Relaxed structures from a DFT study of these cases:
- an O vacancy near the interface of amorphous SiO2 on amorphous InGaZnO4 (model 2)
- an O vacancy with added 2 F near the interface of amorphous SiO2 on amorphous InGaZnO4 (model 2)

They can include metastable forms and reference structures, such as a clean host or a free molecule. Learned potentials proposed many of the starting structures, and made any amorphous part.

A periodic cell (F2Ga20In20O149Si35Zn20), relaxed in r2SCAN:
246
Lattice="11 0 0 0 11 0 0 0 26.7144" pbc="T T T"
In 8.393 5.776 0.075
In 10.994 9.043 0.072
Zn 9.023 1.169 0.237
O 6.983 1.449 0.166
O 3.533 9.053 0.175
O 7.247 3.95 0.535
Zn 10.732 3.522 0.616
O 6.702 6.898 0.736
O 6.811 9.482 0.899
Zn 5.9 0.164 0.994
O 9.743 10.558 0.992
Ga 2.546 10.524 1.118
Zn 2.661 7.569 1.253
O 9.736 7.828 1.307
Zn 2.357 2.55 1.729
O 3.955 6.237 1.683
O 4.229 0.06 1.801
O 9.544 2.418 1.79
O 1.431 9.186 1.818
O 1.026 4.081 2.015
O 9.08 5.337 2.082
O 1.624 0.853 2.168
Zn 10.709 6.563 2.343
In 8.493 9.246 2.269
Zn 10.567 0.735 2.449
In 7.899 3.446 2.584
In 5.718 6.664 2.582
O 1.486 6.839 2.941
O 3.525 3.324 2.981
In 2.835 5.246 3.181
O 6.609 2.016 3.368
O 7.466 7.65 3.442
Ga 4.564 10.263 3.468
O 8.945 10.835 3.54
O 6.755 5.077 3.63
Ga 1.614 8.6 3.637
O 3.524 8.757 3.681
O 6.373 10.205 3.729
In 0.064 3.619 3.793
Ga 8.493 5.999 3.821
Zn 4.822 2.397 4.016
Zn 1.92 0.846 4.271
O 0.161 1.651 4.253
Ga 7.369 0.676 4.425
O 9.151 4.086 4.398
O 4.439 6.26 4.406
O 10.065 6.754 4.416
O 3.863 0.631 4.49
O 0.91 10.028 4.621
O 1.547 4.653 5.074
Zn 6.89 8.696 5.091
Zn 10.091 0.111 5.158
Ga 5.739 5.155 5.316
Ga 3.713 7.724 5.428
O 1.79 7.791 5.532
O 4.582 3.65 5.599
O 8.634 1.359 5.65
O 5.024 9.029 5.908
Ga 2.774 3.625 6.123
In 0.254 6.348 6.1
O 6.657 6.753 6.111
O 8.318 9.579 6.069
O 6.18 0.968 6.223
O 2.361 1.812 6.267
In 9.035 3.263 6.405
O 7.056 4.25 6.385
In 4.308 0.078 6.504
Ga 1.086 9.498 6.462
O 10.996 10.995 6.945
O 3.973 6.696 7.012
O 9.565 5.333 7.114
Zn 6.138 2.712 7.213
O 2.695 9.885 7.247
Zn 7.862 0.421 7.287
Ga 7.752 5.824 7.304
Ga 0.905 1.512 7.416
O 10.883 3.035 7.415
Zn 5.565 7.774 7.446
O 10.865 8.331 7.426
Ga 9.048 8.856 7.552
O 2.796 4.129 7.882
O 8.039 2.306 8.125
O 1.065 6.113 8.171
Ga 2.971 5.959 8.338
O 8.209 7.431 8.366
O 4.375 0.65 8.566
Zn 10.968 4.538 8.641
O 8.389 10.159 8.751
Zn 3.347 2.566 8.914
O 5.39 3.086 8.942
O 5.454 8.864 8.934
O 7.223 5.248 9.03
O 1.666 1.505 9.103
Ga 0.65 7.82 9.209
In 3.53 9.718 9.157
O 2.571 7.749 9.535
Ga 8.558 2.741 9.817
O 4.177 5.762 9.778
Ga 8.713 6.182 9.829
Ga 5.666 4.664 9.853
O 0.535 9.592 9.985
Zn 9.865 10.582 9.972
O 9.905 1.525 10.21
O 9.505 4.396 10.169
In 7.052 8.961 10.228
O 10.339 7.069 10.25
In 5.29 1.293 10.358
Ga 0.645 2.016 10.519
O 3.852 2.746 10.916
O 1.069 3.811 10.865
O 3.482 10.621 11.034
O 7.276 2.164 11.062
Ga 3.643 7.083 11.09
O 7.886 7.152 11.181
O 6.123 10.6 11.293
O 8.774 9.742 11.468
O 6.134 4.831 11.647
O 5.268 7.932 11.643
Ga 2.744 3.91 11.723
In 1.558 10.101 11.736
Zn 10.647 4.686 11.935
O 0.9 1.088 12.066
In 7.723 0.443 12.326
O 3.053 5.687 12.252
In 9.659 7.945 12.267
O 2.704 8.277 12.28
Zn 6.247 3.262 12.638
In 6.538 6.586 12.706
In 4.417 9.649 12.685
O 10.802 6.301 12.889
Zn 1.518 7.018 13.241
O 0.293 9.05 13.289
O 6.149 1.585 13.422
O 2.578 3.458 13.486
O 10.407 3.386 13.647
O 8.079 7.607 13.81
O 2.376 10.543 13.79
O 8.89 0.573 13.918
In 1.072 2.005 13.888
F 8.389 4.885 13.899
F 5.531 4.193 14.235
In 3.64 5.091 14.302
O 5.145 6.757 14.27
O 5.436 10.325 14.304
Si 1.108 9.845 14.489
Si 5.549 0.867 14.766
Si 9.396 3.953 14.771
O 0.134 0.044 15.018
O 2.313 6.558 15.093
O 4.146 1.542 15.237
Si 9.506 10.88 15.197
O 8.344 2.935 15.439
Si 8.181 8.026 15.378
O 9.098 9.343 15.425
Si 5.285 7.427 15.748
O 1.617 2.372 15.772
O 1.411 8.9 15.753
O 4.022 8.413 15.944
O 6.571 1.08 16.02
O 10.095 4.765 15.987
O 6.673 8.194 15.961
Si 2.525 7.8 16.138
Si 3.148 2.392 16.17
O 3.762 3.976 16.232
O 8.883 6.97 16.353
O 9.133 0.675 16.547
Si 7.949 1.766 16.5
O 5.084 6.179 16.785
Si 9.475 5.721 17.158
Si 4.641 4.757 17.398
O 3.176 1.903 17.702
O 2.398 7.477 17.706
O 5.924 3.917 17.823
O 7.902 2.347 18.004
O 8.309 4.969 17.98
O 10.55 6.235 18.244
O 0.737 0.788 18.451
Si 7.375 3.774 18.525
O 3.682 4.896 18.664
Si 2.022 1.767 18.814
O 1.417 3.199 19.269
Si 2.529 7.926 19.255
O 9.869 9.767 19.309
O 2.937 9.472 19.473
Si 10.841 0.062 19.605
Si 10.845 6.561 19.81
O 1.118 7.541 19.925
O 2.881 1.092 20.017
O 3.651 7.082 20.039
O 7.306 3.8 20.132
Si 3.816 5.49 20.166
O 9.893 1.142 20.38
O 9.666 7.43 20.522
O 0.119 5.135 20.553
Si 2.537 10.615 20.563
Si 1.277 3.997 20.674
Si 9.281 9 20.66
O 0.94 10.542 20.69
O 5.27 5.283 20.766
O 2.667 4.761 21.032
O 7.686 9.076 21.004
Si 6.482 4.434 21.377
Si 9.383 0.61 21.835
O 1.016 2.863 21.799
O 9.807 9.997 21.888
O 7.762 0.561 21.958
O 3.184 10.462 22.005
O 7.384 5.434 22.235
O 5.835 3.253 22.265
Si 7.232 10.031 22.268
O 5.643 9.891 22.36
O 10.047 1.545 22.967
Si 4.383 10.616 23.05
Si 0.482 2.275 23.197
O 4.839 1.118 23.408
O 9.646 4.992 23.405
O 8.804 7.4 23.368
Si 8.273 5.865 23.512
Si 5.286 2.642 23.633
O 7.834 9.729 23.752
O 1.395 1.219 24.043
O 3.941 3.389 24.206
O 0.506 3.495 24.244
O 0.951 6.024 24.294
Si 8.871 8.654 24.394
O 3.875 9.929 24.41
Si 10.796 4.905 24.508
O 6.448 2.819 24.762
O 3.224 7.355 24.831
O 10.31 9.158 24.846
O 7.557 5.61 24.908
Si 2.058 6.388 25.416
Si 4.003 8.668 25.398
O 5.588 8.336 25.456
Si 1.212 1.272 25.669
Si 3.459 3.538 25.739
O 8.169 8.148 25.8
O 2.745 4.97 25.946
O 10.24 4.919 26.054
O 10.791 1.84 26.2
O 2.383 2.369 26.272
O 1.538 10.813 26.276
Si 6.366 2.908 26.383
O 1.298 7.163 26.614
Si 6.744 8.248 26.55
O 4.761 3.189 26.687

A periodic cell (F2Ga20In20O149Si35Zn20), relaxed in r2SCAN:
246
Lattice="11 0 0 0 11 0 0 0 26.7144" pbc="T T T"
In 8.399 5.786 0.089
In 10.983 9.054 0.074
Zn 9.017 1.184 0.232
O 6.974 1.469 0.186
O 3.523 9.066 0.166
Zn 10.733 3.528 0.606
O 7.232 3.969 0.558
O 6.712 6.911 0.756
O 6.781 9.488 0.91
Zn 5.878 0.172 0.97
O 9.729 10.571 0.996
Ga 2.534 10.538 1.105
Zn 2.651 7.58 1.241
O 9.726 7.841 1.317
Zn 2.351 2.563 1.72
O 3.942 6.252 1.691
O 4.214 0.076 1.796
O 9.542 2.436 1.796
O 1.427 9.197 1.814
O 1.018 4.096 2.016
O 9.075 5.348 2.098
O 1.611 0.866 2.164
In 8.474 9.257 2.267
Zn 10.556 0.746 2.443
Zn 10.696 6.577 2.354
In 7.888 3.456 2.589
In 5.704 6.678 2.587
O 1.471 6.854 2.949
O 3.498 3.331 3.001
In 2.815 5.258 3.18
O 6.593 2.035 3.382
O 7.449 7.665 3.455
Ga 4.545 10.28 3.461
O 8.922 10.846 3.542
O 6.739 5.091 3.638
Ga 1.608 8.614 3.634
O 3.515 8.77 3.695
O 6.348 10.216 3.746
In 0.04 3.626 3.781
Ga 8.476 6.013 3.828
Zn 4.805 2.409 4.025
Zn 1.903 0.856 4.256
O 0.145 1.661 4.257
Ga 7.349 0.687 4.425
O 9.134 4.095 4.408
O 4.414 6.269 4.419
O 10.043 6.769 4.433
O 3.841 0.643 4.49
O 0.9 10.037 4.617
Zn 10.07 0.124 5.149
O 1.519 4.665 5.082
Zn 6.86 8.708 5.099
Ga 5.719 5.166 5.317
Ga 3.693 7.733 5.443
O 1.772 7.802 5.544
O 4.565 3.66 5.615
O 8.61 1.369 5.655
O 5 9.038 5.938
Ga 2.75 3.643 6.125
In 0.232 6.352 6.107
O 6.625 6.762 6.118
O 8.277 9.603 6.085
O 6.147 0.987 6.228
O 2.344 1.829 6.279
In 9.012 3.27 6.411
O 7.037 4.263 6.393
In 4.277 0.09 6.505
Ga 1.067 9.502 6.458
O 10.964 10.993 6.93
O 3.942 6.712 7.039
O 9.538 5.333 7.133
Zn 6.104 2.732 7.21
Zn 7.825 0.428 7.282
Ga 7.723 5.833 7.308
O 2.666 9.905 7.266
Ga 0.87 1.51 7.402
O 10.857 3.039 7.426
O 10.836 8.335 7.422
Zn 5.543 7.781 7.463
Ga 9.025 8.872 7.554
O 2.783 4.146 7.889
O 7.994 2.309 8.134
O 1.034 6.122 8.19
O 8.184 7.438 8.347
Ga 2.939 5.976 8.361
O 4.371 0.667 8.572
Zn 10.935 4.543 8.654
O 8.339 10.163 8.763
Zn 3.304 2.548 8.874
O 5.386 3.123 8.958
O 5.396 8.825 8.984
O 1.645 1.467 9.081
O 7.162 5.285 9.05
Ga 0.6 7.828 9.208
In 3.506 9.748 9.174
O 2.517 7.777 9.57
Ga 8.549 2.739 9.814
O 4.126 5.789 9.829
Ga 8.663 6.208 9.822
Ga 5.617 4.699 9.88
O 0.425 9.588 9.978
Zn 9.774 10.61 10.025
O 9.905 1.54 10.146
O 9.449 4.412 10.177
In 7.01 9.029 10.225
In 5.299 1.389 10.336
O 10.284 7.079 10.254
Ga 0.638 2.009 10.49
O 3.759 2.728 10.849
O 1.028 3.812 10.837
O 7.303 2.187 11.115
Ga 3.565 7.119 11.139
O 7.801 7.193 11.149
O 3.391 10.603 11.057
O 6.039 10.676 11.259
O 8.675 9.759 11.518
Ga 2.716 3.927 11.676
O 6.02 4.857 11.725
In 1.467 10.079 11.702
O 5.166 8 11.76
Zn 10.603 4.663 11.927
O 0.828 1.068 12.038
O 2.965 5.688 12.267
In 9.605 7.944 12.25
O 2.609 8.279 12.332
In 7.539 0.376 12.479
Zn 6.618 3.371 12.615
In 6.476 6.655 12.692
In 4.272 9.718 12.775
O 10.722 6.283 12.872
Zn 1.425 6.997 13.243
O 0.22 9.077 13.256
O 2.596 3.389 13.424
O 6.223 1.874 13.567
O 10.413 3.376 13.633
O 8.115 7.416 13.808
O 2.311 10.574 13.79
In 1.053 1.956 13.855
F 8.224 4.581 13.866
O 8.798 0.514 13.986
O 5.58 10.53 14.131
In 3.469 5.031 14.342
O 5.156 6.388 14.31
Si 1.041 9.844 14.47
Si 5.58 1.016 14.804
Si 9.405 3.882 14.793
O 0.06 0.016 15.034
O 2.171 6.501 15.082
O 4.102 1.524 15.204
Si 9.44 10.78 15.232
O 9.107 9.208 15.349
Si 8.135 7.93 15.357
O 8.569 2.791 15.598
O 3.983 8.319 15.632
O 1.565 2.347 15.732
Si 5.254 7.301 15.693
O 6.578 8.208 15.719
O 1.377 8.874 15.696
F 5.943 4.291 15.808
O 10.046 4.892 15.877
O 6.537 1.155 16.106
Si 3.096 2.38 16.145
Si 2.497 7.775 16.057
O 3.676 3.945 16.168
O 8.658 6.927 16.485
O 9.019 0.446 16.634
Si 7.98 1.681 16.627
O 5.078 6.28 16.911
Si 4.939 4.64 17.181
Si 9.459 5.711 17.173
O 3.155 1.815 17.641
O 2.478 7.558 17.631
O 7.97 2.23 18.135
O 6.015 3.888 18.144
O 8.476 4.81 18.057
O 10.577 6.292 18.182
O 0.758 0.674 18.393
O 3.814 4.77 18.433
Si 7.5 3.681 18.676
Si 2.017 1.684 18.767
O 1.37 3.099 19.201
Si 2.638 7.873 19.21
O 9.872 9.703 19.299
O 3.073 9.4 19.518
Si 10.877 10.971 19.57
Si 10.92 6.551 19.761
Si 3.931 5.344 19.921
O 3.749 6.951 19.887
O 1.209 7.508 19.86
O 2.884 1.035 19.974
O 9.972 1.086 20.345
O 7.532 3.744 20.29
O 0.197 5.11 20.468
O 9.754 7.392 20.536
Si 2.584 10.557 20.547
Si 1.339 3.952 20.58
O 5.356 5.168 20.622
O 0.986 10.424 20.631
Si 9.32 8.949 20.672
O 2.77 4.655 20.831
O 7.725 9.021 21.024
Si 6.533 4.414 21.384
Si 9.432 0.583 21.796
O 1.075 2.878 21.774
O 7.809 0.538 21.901
O 9.849 9.969 21.882
O 3.196 10.49 22.014
Si 7.259 10.024 22.245
O 5.854 3.255 22.285
O 7.312 5.49 22.283
O 5.665 9.913 22.331
O 10.086 1.539 22.918
Si 4.41 10.627 23.043
Si 0.509 2.29 23.156
O 4.867 1.12 23.437
O 9.606 4.999 23.408
O 8.807 7.417 23.391
Si 8.245 5.891 23.53
Si 5.295 2.652 23.644
O 7.839 9.753 23.747
O 1.41 1.244 24.035
O 3.941 3.39 24.213
O 0.487 3.503 24.212
O 0.925 6.034 24.292
Si 8.869 8.68 24.401
O 3.905 9.927 24.4
Si 10.773 4.907 24.492
O 6.447 2.844 24.785
O 3.2 7.367 24.828
O 7.547 5.646 24.94
O 10.308 9.186 24.854
Si 2.035 6.396 25.409
Si 3.998 8.668 25.391
O 5.576 8.31 25.468
Si 1.204 1.289 25.655
Si 3.451 3.551 25.739
O 8.165 8.191 25.813
O 2.731 4.982 25.941
O 10.232 4.915 26.047
O 10.781 1.851 26.192
O 2.37 2.386 26.277
O 1.528 10.83 26.269
Si 6.353 2.928 26.401
O 1.281 7.168 26.615
Si 6.736 8.253 26.557
O 4.747 3.206 26.702

A periodic cell (F2Ga20In20O149Si35Zn20), relaxed in HSE06:
246
Lattice="11 0 0 0 11 0 0 0 26.7144" pbc="T T T"
In 8.346 5.69 0.021
In 0.013 9.069 0.079
O 3.561 9.088 0.148
Zn 9.017 1.175 0.211
O 6.958 1.416 0.166
O 7.228 3.912 0.536
Zn 10.726 3.532 0.62
O 6.723 6.867 0.72
Zn 5.891 0.089 0.948
O 6.856 9.445 0.898
O 9.763 10.587 0.981
Ga 2.559 10.564 1.113
Zn 2.699 7.613 1.246
O 9.809 7.904 1.367
O 9.513 2.426 1.747
Zn 2.345 2.606 1.745
O 3.996 6.291 1.712
O 4.244 0.058 1.807
O 1.475 9.216 1.813
O 0.996 4.114 2.031
O 9.068 5.363 2.04
O 1.649 0.891 2.164
Zn 10.749 6.559 2.311
In 8.538 9.277 2.273
Zn 10.576 0.788 2.428
In 7.924 3.465 2.594
In 5.762 6.688 2.585
O 1.521 6.873 2.942
O 3.503 3.376 3.014
In 2.876 5.309 3.2
O 6.627 2.075 3.407
O 7.488 7.68 3.435
Ga 4.573 10.302 3.487
O 8.948 10.869 3.532
O 6.785 5.117 3.636
Ga 1.638 8.634 3.634
O 3.539 8.798 3.71
O 6.378 10.245 3.748
In 0.11 3.669 3.842
Ga 8.524 6.03 3.784
Zn 4.825 2.439 4.026
O 0.167 1.693 4.221
Zn 1.93 0.878 4.274
Ga 7.385 0.711 4.42
O 9.177 4.106 4.376
O 4.466 6.304 4.421
O 10.099 6.741 4.401
O 3.882 0.663 4.518
O 0.932 10.058 4.617
Zn 10.105 0.156 5.143
O 1.567 4.712 5.086
Zn 6.909 8.73 5.092
Ga 5.771 5.199 5.317
Ga 3.726 7.763 5.438
O 1.8 7.833 5.538
O 8.642 1.4 5.647
O 4.606 3.707 5.602
O 5.041 9.062 5.921
Ga 2.801 3.68 6.117
In 0.27 6.403 6.104
O 6.659 6.79 6.129
O 8.343 9.609 6.065
O 2.343 1.887 6.227
O 6.193 1.006 6.251
In 9.03 3.309 6.391
O 7.08 4.296 6.394
In 4.351 0.089 6.521
Ga 1.113 9.549 6.461
O 0.026 0.047 6.921
O 3.961 6.758 7.036
O 9.573 5.392 7.102
Zn 6.16 2.759 7.231
Zn 7.887 0.469 7.284
Ga 7.766 5.876 7.311
O 2.719 9.932 7.259
Ga 0.905 1.583 7.382
O 10.871 3.096 7.388
O 10.891 8.386 7.433
Zn 5.558 7.815 7.464
Ga 9.075 8.895 7.543
O 2.829 4.172 7.874
O 8.048 2.358 8.127
O 1.072 6.16 8.182
Ga 2.971 5.99 8.348
O 8.223 7.487 8.365
O 4.39 0.692 8.583
Zn 10.931 4.599 8.63
O 8.422 10.2 8.739
Zn 3.36 2.605 8.912
O 5.458 8.92 8.948
O 5.425 3.126 8.975
O 7.202 5.337 9.032
O 1.669 1.573 9.06
Ga 0.65 7.869 9.228
In 3.532 9.769 9.172
O 2.569 7.802 9.575
Ga 8.569 2.775 9.82
O 4.152 5.786 9.803
Ga 8.701 6.234 9.846
Ga 5.665 4.721 9.862
O 0.558 9.631 10.011
Zn 9.894 10.627 9.977
O 9.925 1.573 10.157
O 9.483 4.442 10.17
O 10.316 7.136 10.247
In 7.1 9.028 10.172
In 5.31 1.356 10.364
Ga 0.657 2.063 10.48
O 3.84 2.776 10.908
O 1.062 3.848 10.868
O 3.462 10.658 11.048
O 7.319 2.169 11.093
Ga 3.595 7.126 11.112
O 7.861 7.23 11.177
O 6.13 10.634 11.267
O 8.782 9.791 11.456
O 6.168 4.859 11.647
O 5.238 7.933 11.63
Ga 2.74 3.96 11.705
In 1.549 10.143 11.781
O 0.863 1.118 12.006
Zn 10.655 4.655 12.011
O 3.012 5.737 12.256
In 9.629 7.968 12.277
O 2.707 8.367 12.349
In 7.722 0.446 12.353
In 4.493 9.67 12.589
Zn 6.304 3.305 12.672
In 6.503 6.619 12.69
O 10.783 6.329 12.864
Zn 1.48 7.081 13.265
O 0.246 9.071 13.291
O 6.152 1.606 13.415
O 2.58 3.495 13.46
O 10.455 3.28 13.661
O 8.08 7.48 13.838
In 1.211 1.928 13.86
O 2.1 10.792 13.876
F 8.362 4.613 14.03
O 8.45 0.029 14.137
F 5.48 4.21 14.22
In 3.599 5.116 14.31
O 5.115 6.758 14.265
O 5.281 10.381 14.282
Si 0.933 9.908 14.539
Si 5.482 0.908 14.738
Si 9.474 3.759 14.848
O 2.285 6.589 15.079
O 10.864 10.973 15.127
O 4.085 1.621 15.166
Si 8.141 7.811 15.432
Si 9.302 10.571 15.378
O 8.578 2.631 15.559
O 9.222 8.979 15.637
Si 5.241 7.45 15.732
O 1.391 8.935 15.728
O 1.599 2.422 15.76
O 6.641 8.199 15.923
O 3.992 8.449 15.916
O 6.435 1.134 16.031
O 10.154 4.657 16.012
Si 2.5 7.839 16.109
Si 3.125 2.433 16.166
O 3.753 4.009 16.257
O 8.572 6.607 16.391
Si 7.873 1.58 16.587
O 8.836 0.302 16.732
O 5.01 6.234 16.792
Si 9.485 5.563 17.193
Si 4.702 4.771 17.378
O 6.078 4.015 17.631
O 3.177 1.891 17.675
O 2.369 7.491 17.667
O 7.773 2.182 18.077
O 8.554 4.686 18.16
O 10.531 6.301 18.176
O 0.746 0.795 18.45
Si 7.375 3.667 18.533
O 3.867 4.801 18.733
Si 2.039 1.762 18.802
Si 2.525 7.925 19.213
O 1.449 3.198 19.256
O 9.895 9.774 19.304
O 2.934 9.466 19.442
Si 10.859 0.065 19.605
Si 10.84 6.572 19.754
O 1.126 7.529 19.894
O 2.905 1.081 19.992
O 3.663 7.077 19.955
O 7.108 3.746 20.108
Si 3.842 5.503 20.189
O 9.91 1.142 20.378
O 0.103 5.132 20.47
O 9.678 7.438 20.491
Si 2.557 10.606 20.537
Si 1.272 4.015 20.642
Si 9.302 9.006 20.645
O 0.963 10.551 20.684
O 5.229 5.373 20.946
O 2.639 4.807 21.002
O 7.712 9.085 20.994
Si 6.441 4.436 21.404
Si 9.412 0.609 21.833
O 1.014 2.902 21.788
O 9.831 9.997 21.876
O 7.796 0.559 21.974
O 3.222 10.438 21.967
O 7.465 5.379 22.18
O 5.822 3.256 22.301
Si 7.271 10.027 22.268
O 5.683 9.9 22.354
O 10.077 1.55 22.956
Si 4.406 10.604 23.024
Si 0.501 2.297 23.186
O 4.823 1.11 23.399
O 9.692 5 23.393
O 8.816 7.383 23.352
Si 8.304 5.842 23.473
Si 5.269 2.626 23.649
O 7.867 9.707 23.75
O 1.411 1.243 24.037
O 3.931 3.377 24.219
O 0.528 3.505 24.243
O 0.98 6.029 24.31
Si 8.895 8.623 24.389
O 3.902 9.903 24.373
Si 10.823 4.914 24.51
O 6.426 2.784 24.779
O 7.557 5.569 24.848
O 3.26 7.349 24.837
O 10.326 9.124 24.857
Si 2.087 6.398 25.426
Si 4.034 8.668 25.386
O 5.617 8.339 25.465
Si 1.214 1.298 25.66
Si 3.458 3.543 25.747
O 8.196 8.098 25.789
O 10.238 4.927 26.042
O 2.774 4.985 25.96
O 10.792 1.857 26.183
O 2.37 2.396 26.279
O 1.551 10.845 26.273
Si 6.343 2.868 26.395
Si 6.78 8.219 26.546
O 1.334 7.18 26.617
O 4.748 3.175 26.699
